Relaxed structures from a DFT study of Si2H6 adsorbed on Ni/Si-terminated NiSi(111) precovered with 1.9 acac per nm²

They can include metastable forms and reference structures, such as a clean host or a free molecule. Learned potentials proposed many of the starting structures, and made any amorphous part.

A slab (C15H27Ni56O6Si66), relaxed in rev-vdW-DF2 with the first 68 atoms held:
170
Lattice="12.7812 0 0 -2.3901 12.0786 0 0 0 30" pbc="T T F"
Si 12.391 1.375 6
Si 5.402 4.395 6
Si 11.195 7.415 6
Si 4.207 10.434 6
Ni 7.761 0.351 6.214
Ni 0.773 3.371 6.214
Ni 6.566 6.391 6.214
Ni -0.422 9.41 6.214
Si 2.795 2.331 6.349
Si 8.588 5.351 6.349
Si 1.6 8.37 6.349
Si 7.393 11.39 6.349
Si 8.068 2.721 6.425
Si 1.08 5.741 6.425
Si 6.873 8.76 6.425
Si -0.115 11.78 6.425
Ni 10.09 1.681 6.56
Ni 3.102 4.701 6.56
Ni 8.895 7.721 6.56
Ni 1.907 10.74 6.56
Si 5.46 0.657 6.774
Si 11.253 3.677 6.774
Si 4.265 6.697 6.774
Si 10.058 9.716 6.774
Ni 4.741 2.824 7.511
Ni 10.534 5.844 7.511
Ni 3.546 8.863 7.511
Ni 9.339 11.883 7.511
Ni 1.213 1.257 7.78
Ni 7.007 4.277 7.78
Ni 0.018 7.296 7.78
Ni 5.811 10.316 7.78
Si 7.483 0.404 8.517
Si 0.494 3.424 8.517
Si 6.288 6.443 8.517
Si -0.701 9.463 8.517
Ni 8.646 2.4 8.731
Ni 1.658 5.42 8.731
Ni 7.451 8.439 8.731
Ni 0.463 11.459 8.731
Si 10.668 1.36 8.866
Si 3.16 1.75 8.942
Si 3.68 4.379 8.866
Si 8.953 4.77 8.942
Si 9.473 7.399 8.866
Si 1.965 7.789 8.942
Si 2.485 10.419 8.866
Si 7.758 10.809 8.942
Ni 5.182 0.71 9.077
Ni 10.975 3.73 9.077
Ni 3.987 6.749 9.077
Ni 9.78 9.769 9.077
Si 6.345 2.706 9.291
Si -0.643 5.725 9.291
Si 5.15 8.745 9.291
Si -1.838 11.765 9.291
Ni -0.167 1.853 10.028
Ni 5.627 4.873 10.028
Ni -1.362 7.892 10.028
Ni 4.432 10.912 10.028
Ni 9.087 0.286 10.296
Ni 2.099 3.305 10.296
Ni 7.892 6.325 10.296
Ni 0.903 9.345 10.296
Si 8.368 2.453 11.033
Si 1.38 5.472 11.033
Si 7.173 8.492 11.033
Si 0.185 11.512 11.033
Ni 3.746 1.42 11.218
Ni 8.326 10.507 11.246
Ni 9.519 4.471 11.275
Ni 2.549 7.491 11.251
Si 5.769 0.375 11.401
Si 11.542 3.38 11.406
Si 4.042 3.774 11.446
Si 4.557 6.417 11.401
Si 9.833 6.845 11.381
Si 10.349 9.459 11.382
Si 2.858 9.831 11.422
Si 11.044 0.769 11.475
Ni -0.934 5.734 11.529
Ni 6.07 2.71 11.557
Ni 4.873 8.762 11.566
Ni -2.101 11.795 11.565
Si 1.459 1.721 11.763
Si 7.216 4.751 11.825
Si 0.274 7.724 11.822
Si 6.05 10.784 11.832
Ni 0.719 3.885 12.506
Ni -0.515 9.931 12.573
Ni 7.658 0.923 12.681
Ni 6.427 6.979 12.693
Ni 9.973 2.359 12.837
Ni 2.939 5.311 12.812
Ni 8.772 8.407 12.81
Ni 1.741 11.364 12.787
Ni 10.331 6.418 13.535
Si 3.425 1.34 13.604
Si 9.165 4.383 13.637
Si 2.273 7.397 13.643
Si 8.064 10.453 13.632
Ni 11.679 0.426 13.687
Ni 4.601 3.421 13.656
Ni 3.349 9.475 13.65
Si -0.545 5.28 13.877
Si 10.73 8.716 13.922
Ni 1.107 1.727 13.953
Si 11.916 2.819 14.039
Si 4.817 5.764 13.953
Ni -0.057 7.549 14.029
Si -1.333 11.577 14.004
Si 3.638 11.796 13.952
Si 6.697 2.517 14.085
Ni 6.888 4.762 14.082
Si 5.427 8.549 14.118
Ni 5.717 10.79 14.069
Si 9.466 0.648 14.212
Si 2.386 3.557 14.215
Si 8.203 6.733 14.204
Si 1.115 9.649 14.21
O 6.749 1.843 15.641
C 6.246 0.495 15.737
O 5.485 7.863 15.675
O 0.489 10.185 15.687
C -0.882 10.623 15.72
C 5.027 6.498 15.756
C 10.916 9.39 15.762
O 9.317 0.779 15.906
O 8.099 6.859 15.904
O -0.402 7.548 16.081
C 6.106 5.51 16.157
H 9.963 9.739 16.185
C 4.903 11.56 16.151
H 4.291 1.181 16.323
C 7.47 5.686 16.289
H 3.035 7.093 16.346
C 6.267 11.711 16.299
H 9.318 4.614 16.544
H 5.715 4.586 16.595
C -1.298 8.274 16.556
H 4.484 10.648 16.589
H 8.071 10.592 16.581
C 5.065 0.488 16.691
H 3.435 5.401 16.749
C 3.837 6.425 16.696
H 1.993 0.326 16.844
H 2.229 11.566 16.777
C -1.051 11.525 16.934
H -2.09 11.884 17
C 8.349 4.741 17.053
C 7.11 10.761 17.092
H 7.875 3.757 17.173
H 6.608 9.796 17.242
H 5.389 0.832 17.689
H 4.135 6.743 17.71
H 9.887 7.674 17.799
C 10.942 7.981 17.92
H -0.79 10.991 17.864
H 8.559 5.172 18.047
H 7.337 11.222 18.069
H -1.273 7.175 18.402
H 10.942 8.885 18.548
H 10.391 5.477 20.126
Si 10.465 5.469 21.618
H 10.19 8.62 21.936
H -0.881 5.394 22.02
H 9.758 4.256 22.123
H 8.05 7.489 22.074
Si 9.487 7.415 22.473
H 9.58 7.44 23.962

A slab (C15H27Ni56O6Si66), relaxed in rev-vdW-DF2 with the first 68 atoms held:
170
Lattice="12.7812 0 0 -2.3901 12.0786 0 0 0 30" pbc="T T F"
Si 12.391 1.375 6
Si 5.402 4.395 6
Si 11.195 7.415 6
Si 4.207 10.434 6
Ni 7.761 0.351 6.214
Ni 0.773 3.371 6.214
Ni 6.566 6.391 6.214
Ni -0.422 9.41 6.214
Si 2.795 2.331 6.349
Si 8.588 5.351 6.349
Si 1.6 8.37 6.349
Si 7.393 11.39 6.349
Si 8.068 2.721 6.425
Si 1.08 5.741 6.425
Si 6.873 8.76 6.425
Si -0.115 11.78 6.425
Ni 10.09 1.681 6.56
Ni 3.102 4.701 6.56
Ni 8.895 7.721 6.56
Ni 1.907 10.74 6.56
Si 5.46 0.657 6.774
Si 11.253 3.677 6.774
Si 4.265 6.697 6.774
Si 10.058 9.716 6.774
Ni 4.741 2.824 7.511
Ni 10.534 5.844 7.511
Ni 3.546 8.863 7.511
Ni 9.339 11.883 7.511
Ni 1.213 1.257 7.78
Ni 7.007 4.277 7.78
Ni 0.018 7.296 7.78
Ni 5.811 10.316 7.78
Si 7.483 0.404 8.517
Si 0.494 3.424 8.517
Si 6.288 6.443 8.517
Si -0.701 9.463 8.517
Ni 8.646 2.4 8.731
Ni 1.658 5.42 8.731
Ni 7.451 8.439 8.731
Ni 0.463 11.459 8.731
Si 10.668 1.36 8.866
Si 3.16 1.75 8.942
Si 3.68 4.379 8.866
Si 8.953 4.77 8.942
Si 9.473 7.399 8.866
Si 1.965 7.789 8.942
Si 2.485 10.419 8.866
Si 7.758 10.809 8.942
Ni 5.182 0.71 9.077
Ni 10.975 3.73 9.077
Ni 3.987 6.749 9.077
Ni 9.78 9.769 9.077
Si 6.345 2.706 9.291
Si -0.643 5.725 9.291
Si 5.15 8.745 9.291
Si -1.838 11.765 9.291
Ni -0.167 1.853 10.028
Ni 5.627 4.873 10.028
Ni -1.362 7.892 10.028
Ni 4.432 10.912 10.028
Ni 9.087 0.286 10.296
Ni 2.099 3.305 10.296
Ni 7.892 6.325 10.296
Ni 0.903 9.345 10.296
Si 8.368 2.453 11.033
Si 1.38 5.472 11.033
Si 7.173 8.492 11.033
Si 0.185 11.512 11.033
Ni 3.746 1.419 11.217
Ni 8.326 10.506 11.246
Ni 9.519 4.47 11.275
Ni 2.549 7.491 11.25
Si 5.77 0.375 11.401
Si 11.542 3.38 11.406
Si 4.042 3.773 11.446
Si 4.557 6.417 11.401
Si 9.834 6.845 11.381
Si 10.349 9.459 11.382
Si 2.858 9.831 11.422
Si 11.045 0.769 11.475
Ni -0.934 5.733 11.528
Ni 6.07 2.71 11.557
Ni 4.873 8.762 11.566
Ni -2.101 11.795 11.566
Si 1.46 1.721 11.763
Si 7.216 4.752 11.826
Si 0.275 7.724 11.822
Si 6.05 10.784 11.832
Ni 0.719 3.884 12.506
Ni -0.516 9.931 12.573
Ni 7.658 0.923 12.682
Ni 6.426 6.979 12.693
Ni 9.973 2.359 12.837
Ni 2.939 5.311 12.812
Ni 8.772 8.407 12.81
Ni 1.742 11.364 12.786
Ni 10.332 6.417 13.535
Si 3.426 1.341 13.603
Si 9.165 4.383 13.637
Si 2.274 7.398 13.642
Si 8.065 10.454 13.632
Ni 11.678 0.426 13.687
Ni 4.601 3.422 13.656
Ni 3.35 9.475 13.651
Si -0.543 5.28 13.877
Si 10.73 8.715 13.922
Ni 1.108 1.727 13.952
Si 11.917 2.819 14.039
Si 4.817 5.765 13.952
Ni -0.056 7.55 14.028
Si -1.337 11.575 14.006
Si 3.639 11.796 13.952
Si 6.696 2.517 14.086
Ni 6.889 4.763 14.084
Si 5.427 8.549 14.118
Ni 5.718 10.79 14.071
Si 9.466 0.649 14.213
Si 2.386 3.557 14.216
Si 8.204 6.733 14.203
Si 1.115 9.65 14.209
O 6.749 1.843 15.643
C 6.247 0.495 15.738
O 5.485 7.863 15.675
O 0.489 10.185 15.687
C -0.883 10.62 15.72
C 5.027 6.498 15.755
C 10.916 9.387 15.763
O 9.318 0.778 15.907
O 8.099 6.86 15.902
O -0.399 7.547 16.079
C 6.105 5.509 16.155
H 9.963 9.733 16.188
C 4.905 11.56 16.152
H 4.291 1.179 16.323
C 7.47 5.685 16.284
H 3.035 7.095 16.348
C 6.268 11.711 16.301
H 9.316 4.607 16.537
H 5.714 4.585 16.593
C -1.298 8.269 16.556
H 4.485 10.648 16.589
H 8.069 10.584 16.575
C 5.065 0.487 16.691
H 3.434 5.401 16.749
C 3.837 6.425 16.697
H 1.988 0.329 16.836
H 2.229 11.564 16.776
C -1.051 11.525 16.932
C 8.349 4.741 17.048
H -2.091 11.879 17.002
C 7.113 10.76 17.093
H 7.874 3.76 17.18
H 6.607 9.799 17.251
H 5.389 0.829 17.689
H 4.137 6.742 17.711
H 9.884 7.671 17.799
C 10.941 7.97 17.918
H -0.782 10.996 17.862
H 8.565 5.18 18.039
H 7.35 11.224 18.066
H -1.277 7.159 18.393
H 10.95 8.871 18.551
H -0.966 5.864 20.552
H 8.503 6.738 21.843
Si 11.477 5.624 21.986
H 11.085 4.194 22.143
H 10.098 8.458 22.443
Si 9.727 7.028 22.648
H -0.09 5.882 22.813
H 9.409 6.822 24.09
